Relaxed crystal structures

NaAsSeS (Pm), relaxed in r2SCAN+rVV10:
{"group": "Pm", "cell": {"a": 4.141, "b": 3.805, "c": 5.97, "beta": 95.19}, "sites": [["Na", "1b", 0.58, 0.5, 0.414], ["As", "1a", 0.0108, 0, 0.0002], ["Se", "1b", 0.6138, 0.5, 0.9107], ["S", "1a", 0.0735, 0, 0.3658]]}

LiAsSeS (Cc), relaxed in r2SCAN+rVV10:
{"group": "Cc", "cell": {"a": 12.15, "b": 5.516, "c": 5.435, "beta": 112.59}, "sites": [["Li", "4a", 0.218, 0.2678, 0.68], ["As", "4a", -0.0081, 0.2143, 0.0045], ["S", "4a", 0.9545, 0.195, 0.3941], ["Se", "4a", 0.1991, 0.2362, 0.1598]]}

KAsTeS (Cc), relaxed in r2SCAN+rVV10:
{"group": "Cc", "cell": {"a": 13.139, "b": 6.134, "c": 6.162, "beta": 95.39}, "sites": [["K", "4a", 0.199, 0.2651, 0.65], ["As", "4a", -0.0219, 0.2176, 0.1286], ["Te", "4a", 0.9278, 0.2042, 0.5442], ["S", "4a", 0.1429, 0.2321, 0.1422]]}

KAsSeS (Cc), relaxed in r2SCAN+rVV10:
{"group": "Cc", "cell": {"a": 12.912, "b": 6.182, "c": 6.063, "beta": 105.96}, "sites": [["K", "4a", 0.203, 0.2624, 0.65], ["As", "4a", -0.0256, 0.2108, -0.001], ["Se", "4a", 0.9319, 0.1672, 0.5759], ["S", "4a", 0.1473, 0.2353, 0.1168]]}

Na2SbAsSe4 (P1), relaxed in r2SCAN+rVV10:
{"group": "P1", "cell": {"a": 7.096, "b": 5.977, "c": 5.907, "alpha": 89.15, "beta": 110.85, "gamma": 67.17}, "sites": [["Na", "1a", 0.49, 0.021, 0.665], ["Na", "1a", 0.4933, 0.4951, 0.1651], ["As", "1a", 0.0675, 0.1705, 0.001], ["Sb", "1a", 0.0607, 0.7376, 0.4932], ["Se", "1a", 0.9897, 0.2041, 0.382], ["Se", "1a", 0.9874, 0.8064, 0.9074], ["Se", "1a", 0.4531, 0.0138, 0.148], ["Se", "1a", 0.4756, 0.5277, 0.6568]]}

Na2BiAsS4 (P1), relaxed in r2SCAN+rVV10:
{"group": "P1", "cell": {"a": 6.83, "b": 5.692, "c": 5.683, "alpha": 88.9, "beta": 111.65, "gamma": 68.08}, "sites": [["Na", "1a", 0.49, 0.021, 0.665], ["Na", "1a", 0.4913, 0.5082, 0.1582], ["As", "1a", 0.0601, 0.1877, -0.0125], ["Bi", "1a", 0.039, 0.7335, 0.462], ["S", "1a", 0.986, 0.234, 0.3573], ["S", "1a", 0.9856, 0.8216, 0.9169], ["S", "1a", 0.4385, 0.0327, 0.1406], ["S", "1a", 0.4619, 0.5337, 0.6451]]}

Na2SbAsSeS3 (P1), relaxed in r2SCAN+rVV10:
{"group": "P1", "cell": {"a": 6.924, "b": 5.784, "c": 5.757, "alpha": 88.2, "beta": 111, "gamma": 67.69}, "sites": [["Na", "1a", 0.49, 0.021, 0.665], ["Na", "1a", 0.5156, 0.4919, 0.1729], ["As", "1a", 0.0777, 0.1793, 0.0023], ["Sb", "1a", 0.0686, 0.7339, 0.4815], ["S", "1a", 0.0054, 0.1915, 0.3734], ["Se", "1a", 0.9926, 0.8058, 0.9037], ["S", "1a", 0.4483, 0.0222, 0.1461], ["S", "1a", 0.4705, 0.5304, 0.6521]]}

AgAsS2 (Cc), relaxed in r2SCAN+rVV10:
{"group": "Cc", "cell": {"a": 12.359, "b": 5.407, "c": 5.399, "beta": 113.06}, "sites": [["Ag", "4a", 0.226, 0.2714, 0.7], ["As", "4a", 0.9862, 0.2213, -0.0296], ["S", "4a", 0.9505, 0.1985, 0.3681], ["S", "4a", 0.1788, 0.2322, 0.1382]]}

Na2SbAsSe4 (C2), relaxed in r2SCAN+rVV10:
{"group": "C2", "cell": {"a": 8.217, "b": 8.54, "c": 7, "beta": 123.1}, "sites": [["Na", "2a", 0, 0, 0], ["Na", "2b", 0, 0.7267, 0.5], ["Sb", "2a", 0, 0.4601, 0], ["As", "2b", 0, 0.2792, 0.5], ["Se", "4c", 0.2248, 0.4551, 0.4911], ["Se", "4c", 0.2275, 0.2621, 0.974]]}

Na2SbAsSe4 (P-1), relaxed in r2SCAN+rVV10:
{"group": "P-1", "cell": {"a": 5.97, "b": 5.886, "c": 12.043, "alpha": 89.3, "beta": 92.93, "gamma": 90.21}, "sites": [["Na", "2i", 0.2525, 0.2561, 0.5003], ["Na", "2i", 0.7529, 0.7601, -0.0004], ["As", "2i", 0.2045, 0.7771, 0.288], ["Sb", "2i", 0.7816, 0.2644, 0.2165], ["Se", "2i", 0.2201, 0.1986, 0.2517], ["Se", "2i", 0.7962, 0.7193, 0.2529], ["Se", "2i", 0.2474, 0.7562, 0.4811], ["Se", "2i", 0.7478, 0.2594, 0.0092]]}
